Relaxed structures from a DFT study of O on N's site next to a vacancy of B in BN (F-43m)

They can include metastable forms, forms that only their symmetry keeps from distorting, and reference structures, such as a clean host or a free molecule. Many lattices were held, and may come from another functional. Learned potentials proposed many of the starting structures, and made any amorphous part.

A supercell with the defect (47 B, 47 N and 1 O atoms, charge -2), relaxed in r2SCAN:
95
Lattice="7.2196 -3.6098 3.6098 7.2196 -1.8049 -5.4147 0 9.0245 -1.8049" pbc="T T T"
B 7.228 1.803 -5.413
B 9.034 3.617 -5.421
B 7.204 5.424 -5.425
B 5.413 7.218 -5.43
N 8.134 -0.903 -4.492
N 6.324 0.918 -4.498
N 9.913 0.884 -4.505
N 8.134 2.712 -4.517
N 6.316 4.512 -4.51
N 9.946 4.514 -4.537
N 4.509 6.315 -4.513
N 8.118 6.315 -4.51
N 11.662 2.638 -4.442
B 9.014 -1.796 -3.607
B 7.223 0 -3.613
B 10.825 0.003 -3.601
B 5.432 1.803 -3.607
B 9.031 1.8 -3.605
B 12.598 1.84 -3.644
B 3.614 3.608 -3.599
B 7.228 3.608 -3.608
B 10.87 3.57 -3.641
B 5.41 5.416 -3.604
B 9.033 5.402 -3.618
B 3.602 7.222 -3.621
N 11.735 -2.718 -2.724
N 6.318 -0.904 -2.704
N 9.929 -0.913 -2.694
N 13.536 -0.905 -2.708
N 4.516 0.902 -2.707
N 8.125 0.894 -2.699
N 11.728 0.879 -2.684
N 2.714 2.708 -2.702
N 6.324 2.693 -2.723
N 9.913 2.7 -2.689
N 13.529 2.711 -2.709
N 4.515 4.528 -2.697
N 8.148 4.509 -2.732
N 11.74 4.506 -2.71
N 2.695 6.319 -2.718
N 6.301 6.316 -2.697
B 12.676 -3.65 -1.837
B 7.211 -1.811 -1.798
B 10.834 -1.815 -1.803
B 5.414 0.005 -1.81
B 9.024 -0.007 -1.798
B 12.627 -0.003 -1.801
B 3.62 1.815 -1.793
B 7.223 1.808 -1.805
B 10.825 1.797 -1.807
B 1.813 3.618 -1.792
B 5.456 3.643 -1.765
B 9.02 3.597 -1.809
B 3.602 5.424 -1.815
B 7.193 5.377 -1.768
B 1.781 7.234 -1.819
N 6.389 4.447 -0.977
O 4.424 6.413 -0.999
N 9.933 -2.713 -0.904
N 4.51 -0.892 -0.913
N 8.12 -0.911 -0.895
N 11.737 -0.911 -0.894
N 2.709 0.906 -0.901
N 6.318 0.899 -0.901
N 9.929 0.889 -0.893
N 0.928 2.732 -0.9
N 4.521 2.71 -0.896
N 8.134 2.687 -0.902
N 2.726 4.537 -0.904
N 9.928 4.511 -0.906
N 0.895 6.323 -0.908
B 10.839 -3.621 -0.009
B 5.407 -1.797 -0.008
B 9.019 -1.818 0.013
B 3.602 0.011 -0.002
B 7.211 -0.007 0.007
B 1.801 1.81 0.013
B 5.413 1.821 0.003
B 9.014 1.803 -0.008
B 3.65 3.642 0.041
B 7.18 3.647 -0.034
N 8.126 -2.712 0.907
N 2.696 -0.892 0.9
N 6.301 -0.913 0.903
N 4.509 0.903 0.904
N 8.118 0.9 0.905
N 6.31 2.71 0.898
N 8.118 4.52 0.895
B 9.012 -3.609 1.804
B 3.602 -1.795 1.795
B 7.192 -1.842 1.844
B 5.41 -0.005 1.804
B 7.204 1.816 1.796
N 6.389 -2.633 2.773
B 7.181 -3.576 3.574

A supercell with the defect (47 B, 47 N and 1 O atoms, charge -2), relaxed in HSE06:
95
Lattice="7.2196 -3.6098 3.6098 7.2196 -1.8049 -5.4147 0 9.0245 -1.8049" pbc="T T T"
B 7.228 1.803 -5.413
B 9.033 3.616 -5.421
B 7.205 5.424 -5.425
B 5.413 7.218 -5.43
N 8.134 -0.903 -4.492
N 6.323 0.918 -4.498
N 9.913 0.884 -4.506
N 8.133 2.712 -4.517
N 6.316 4.512 -4.51
N 9.945 4.514 -4.537
N 4.509 6.315 -4.513
N 8.118 6.315 -4.51
N 11.659 2.635 -4.438
B 9.015 -1.796 -3.607
B 7.222 0 -3.613
B 10.825 0.003 -3.602
B 5.431 1.802 -3.607
B 9.031 1.8 -3.605
B 12.598 1.837 -3.64
B 3.615 3.609 -3.6
B 7.228 3.608 -3.608
B 10.866 3.57 -3.638
B 5.41 5.416 -3.605
B 9.034 5.403 -3.619
B 3.602 7.222 -3.621
N 11.735 -2.718 -2.723
N 6.317 -0.904 -2.704
N 9.929 -0.912 -2.695
N 13.536 -0.905 -2.707
N 4.516 0.903 -2.707
N 8.125 0.895 -2.7
N 11.729 0.879 -2.684
N 2.714 2.709 -2.702
N 6.323 2.692 -2.723
N 9.912 2.701 -2.689
N 13.529 2.711 -2.709
N 4.515 4.528 -2.697
N 8.147 4.51 -2.732
N 11.74 4.507 -2.709
N 2.695 6.319 -2.719
N 6.302 6.316 -2.698
B 12.676 -3.646 -1.834
B 7.211 -1.811 -1.798
B 10.835 -1.815 -1.804
B 5.414 0.006 -1.81
B 9.024 -0.007 -1.798
B 12.628 -0.004 -1.801
B 3.619 1.814 -1.794
B 7.223 1.808 -1.805
B 10.825 1.797 -1.807
B 1.814 3.619 -1.793
B 5.456 3.639 -1.768
B 9.019 3.598 -1.808
B 3.602 5.427 -1.815
B 7.196 5.377 -1.772
B 1.782 7.234 -1.819
N 6.392 4.444 -0.98
O 4.419 6.418 -1.004
N 9.933 -2.713 -0.904
N 4.509 -0.892 -0.913
N 8.12 -0.91 -0.895
N 11.737 -0.911 -0.894
N 2.708 0.906 -0.902
N 6.317 0.9 -0.901
N 9.929 0.89 -0.893
N 0.928 2.732 -0.901
N 4.52 2.71 -0.896
N 8.134 2.687 -0.902
N 2.726 4.536 -0.903
N 9.928 4.511 -0.906
N 0.896 6.322 -0.908
B 10.839 -3.62 -0.009
B 5.405 -1.796 -0.009
B 9.019 -1.817 0.012
B 3.602 0.012 -0.002
B 7.211 -0.007 0.006
B 1.8 1.809 0.012
B 5.413 1.82 0.002
B 9.015 1.802 -0.008
B 3.647 3.639 0.041
B 7.183 3.644 -0.033
N 8.125 -2.712 0.906
N 2.695 -0.891 0.9
N 6.302 -0.913 0.903
N 4.509 0.903 0.904
N 8.119 0.9 0.905
N 6.31 2.71 0.899
N 8.118 4.52 0.895
B 9.012 -3.609 1.804
B 3.602 -1.795 1.793
B 7.196 -1.838 1.843
B 5.411 -0.005 1.804
B 7.205 1.816 1.796
N 6.392 -2.63 2.776
B 7.184 -3.576 3.577

A supercell with the defect (47 B, 47 N and 1 O atoms, charge -2), relaxed in PBEsol:
95
Lattice="7.2196 -3.6098 3.6098 7.2196 -1.8049 -5.4147 0 9.0245 -1.8049" pbc="T T T"
B 7.227 1.802 -5.413
B 9.033 3.616 -5.421
B 7.205 5.423 -5.425
B 5.413 7.218 -5.429
N 8.133 -0.904 -4.493
N 6.322 0.917 -4.499
N 9.913 0.885 -4.506
N 8.133 2.711 -4.516
N 6.317 4.512 -4.51
N 9.945 4.514 -4.536
N 4.509 6.315 -4.513
N 8.119 6.315 -4.51
N 11.663 2.64 -4.443
B 9.015 -1.797 -3.607
B 7.222 0 -3.613
B 10.825 0.003 -3.602
B 5.43 1.802 -3.607
B 9.03 1.801 -3.605
B 12.6 1.838 -3.641
B 3.615 3.609 -3.6
B 7.227 3.608 -3.607
B 10.867 3.572 -3.639
B 5.411 5.416 -3.605
B 9.034 5.404 -3.619
B 3.602 7.222 -3.62
N 11.735 -2.718 -2.723
N 6.317 -0.904 -2.705
N 9.929 -0.912 -2.695
N 13.536 -0.905 -2.707
N 4.515 0.903 -2.707
N 8.125 0.895 -2.7
N 11.73 0.879 -2.685
N 2.714 2.709 -2.702
N 6.322 2.693 -2.722
N 9.913 2.702 -2.689
N 13.53 2.711 -2.709
N 4.515 4.527 -2.697
N 8.147 4.511 -2.731
N 11.739 4.507 -2.709
N 2.696 6.319 -2.718
N 6.303 6.316 -2.698
B 12.673 -3.648 -1.836
B 7.211 -1.811 -1.798
B 10.835 -1.815 -1.804
B 5.414 0.006 -1.81
B 9.024 -0.006 -1.799
B 12.628 -0.004 -1.801
B 3.619 1.814 -1.794
B 7.222 1.809 -1.805
B 10.825 1.798 -1.808
B 1.814 3.619 -1.794
B 5.454 3.641 -1.766
B 9.019 3.599 -1.808
B 3.604 5.425 -1.814
B 7.194 5.379 -1.771
B 1.783 7.233 -1.819
N 6.387 4.449 -0.975
O 4.427 6.411 -0.997
N 9.933 -2.712 -0.904
N 4.51 -0.892 -0.913
N 8.12 -0.91 -0.896
N 11.738 -0.911 -0.894
N 2.708 0.906 -0.902
N 6.317 0.9 -0.901
N 9.929 0.89 -0.893
N 0.927 2.731 -0.901
N 4.52 2.71 -0.897
N 8.133 2.688 -0.901
N 2.726 4.536 -0.903
N 9.928 4.511 -0.906
N 0.896 6.322 -0.907
B 10.838 -3.62 -0.009
B 5.407 -1.797 -0.008
B 9.02 -1.817 0.012
B 3.602 0.011 -0.002
B 7.211 -0.006 0.006
B 1.799 1.808 0.011
B 5.413 1.82 0.002
B 9.015 1.802 -0.008
B 3.647 3.64 0.039
B 7.182 3.645 -0.031
N 8.126 -2.711 0.906
N 2.696 -0.892 0.9
N 6.302 -0.913 0.904
N 4.51 0.903 0.904
N 8.119 0.9 0.905
N 6.311 2.71 0.899
N 8.118 4.519 0.896
B 9.012 -3.609 1.804
B 3.603 -1.796 1.794
B 7.194 -1.839 1.841
B 5.411 -0.005 1.804
B 7.205 1.816 1.797
N 6.387 -2.635 2.77
B 7.182 -3.578 3.575

A supercell with the defect (47 B, 47 N and 1 O atoms, charge -2), relaxed in RPBE:
95
Lattice="7.2196 -3.6098 3.6098 7.2196 -1.8049 -5.4147 0 9.0245 -1.8049" pbc="T T T"
B 7.227 1.802 -5.413
B 9.033 3.616 -5.42
B 7.205 5.423 -5.425
B 5.413 7.218 -5.43
N 8.133 -0.904 -4.494
N 6.322 0.916 -4.499
N 9.914 0.885 -4.506
N 8.133 2.711 -4.516
N 6.317 4.512 -4.51
N 9.945 4.514 -4.535
N 4.51 6.315 -4.513
N 8.119 6.315 -4.51
N 11.667 2.644 -4.447
B 9.015 -1.797 -3.607
B 7.222 0 -3.613
B 10.825 0.004 -3.602
B 5.43 1.802 -3.607
B 9.031 1.801 -3.605
B 12.599 1.839 -3.642
B 3.615 3.608 -3.6
B 7.227 3.608 -3.607
B 10.868 3.571 -3.64
B 5.411 5.416 -3.605
B 9.034 5.403 -3.618
B 3.602 7.222 -3.62
N 11.735 -2.718 -2.723
N 6.317 -0.904 -2.705
N 9.929 -0.912 -2.695
N 13.536 -0.905 -2.707
N 4.516 0.902 -2.707
N 8.125 0.895 -2.7
N 11.73 0.88 -2.685
N 2.713 2.708 -2.702
N 6.322 2.694 -2.721
N 9.913 2.701 -2.69
N 13.53 2.711 -2.71
N 4.515 4.527 -2.697
N 8.146 4.511 -2.73
N 11.739 4.507 -2.71
N 2.696 6.319 -2.718
N 6.303 6.316 -2.697
B 12.674 -3.649 -1.837
B 7.211 -1.811 -1.798
B 10.835 -1.815 -1.804
B 5.414 0.005 -1.81
B 9.024 -0.006 -1.799
B 12.628 -0.004 -1.801
B 3.619 1.814 -1.794
B 7.222 1.809 -1.805
B 10.825 1.798 -1.808
B 1.814 3.619 -1.793
B 5.455 3.642 -1.765
B 9.019 3.599 -1.808
B 3.603 5.424 -1.814
B 7.194 5.378 -1.769
B 1.783 7.233 -1.819
N 6.383 4.453 -0.971
O 4.431 6.406 -0.992
N 9.933 -2.713 -0.904
N 4.51 -0.893 -0.912
N 8.12 -0.91 -0.895
N 11.737 -0.911 -0.895
N 2.708 0.906 -0.902
N 6.317 0.9 -0.901
N 9.929 0.89 -0.893
N 0.927 2.73 -0.901
N 4.52 2.71 -0.897
N 8.133 2.689 -0.901
N 2.726 4.535 -0.903
N 9.928 4.511 -0.906
N 0.896 6.322 -0.907
B 10.839 -3.62 -0.009
B 5.408 -1.797 -0.008
B 9.019 -1.817 0.012
B 3.602 0.011 -0.002
B 7.211 -0.007 0.007
B 1.799 1.808 0.011
B 5.413 1.821 0.002
B 9.015 1.802 -0.008
B 3.649 3.641 0.04
B 7.181 3.646 -0.032
N 8.125 -2.711 0.906
N 2.696 -0.893 0.9
N 6.303 -0.913 0.904
N 4.51 0.903 0.904
N 8.119 0.9 0.905
N 6.311 2.71 0.899
N 8.117 4.519 0.895
B 9.012 -3.609 1.804
B 3.603 -1.795 1.796
B 7.193 -1.841 1.842
B 5.411 -0.005 1.804
B 7.205 1.816 1.796
N 6.383 -2.639 2.767
B 7.182 -3.578 3.574
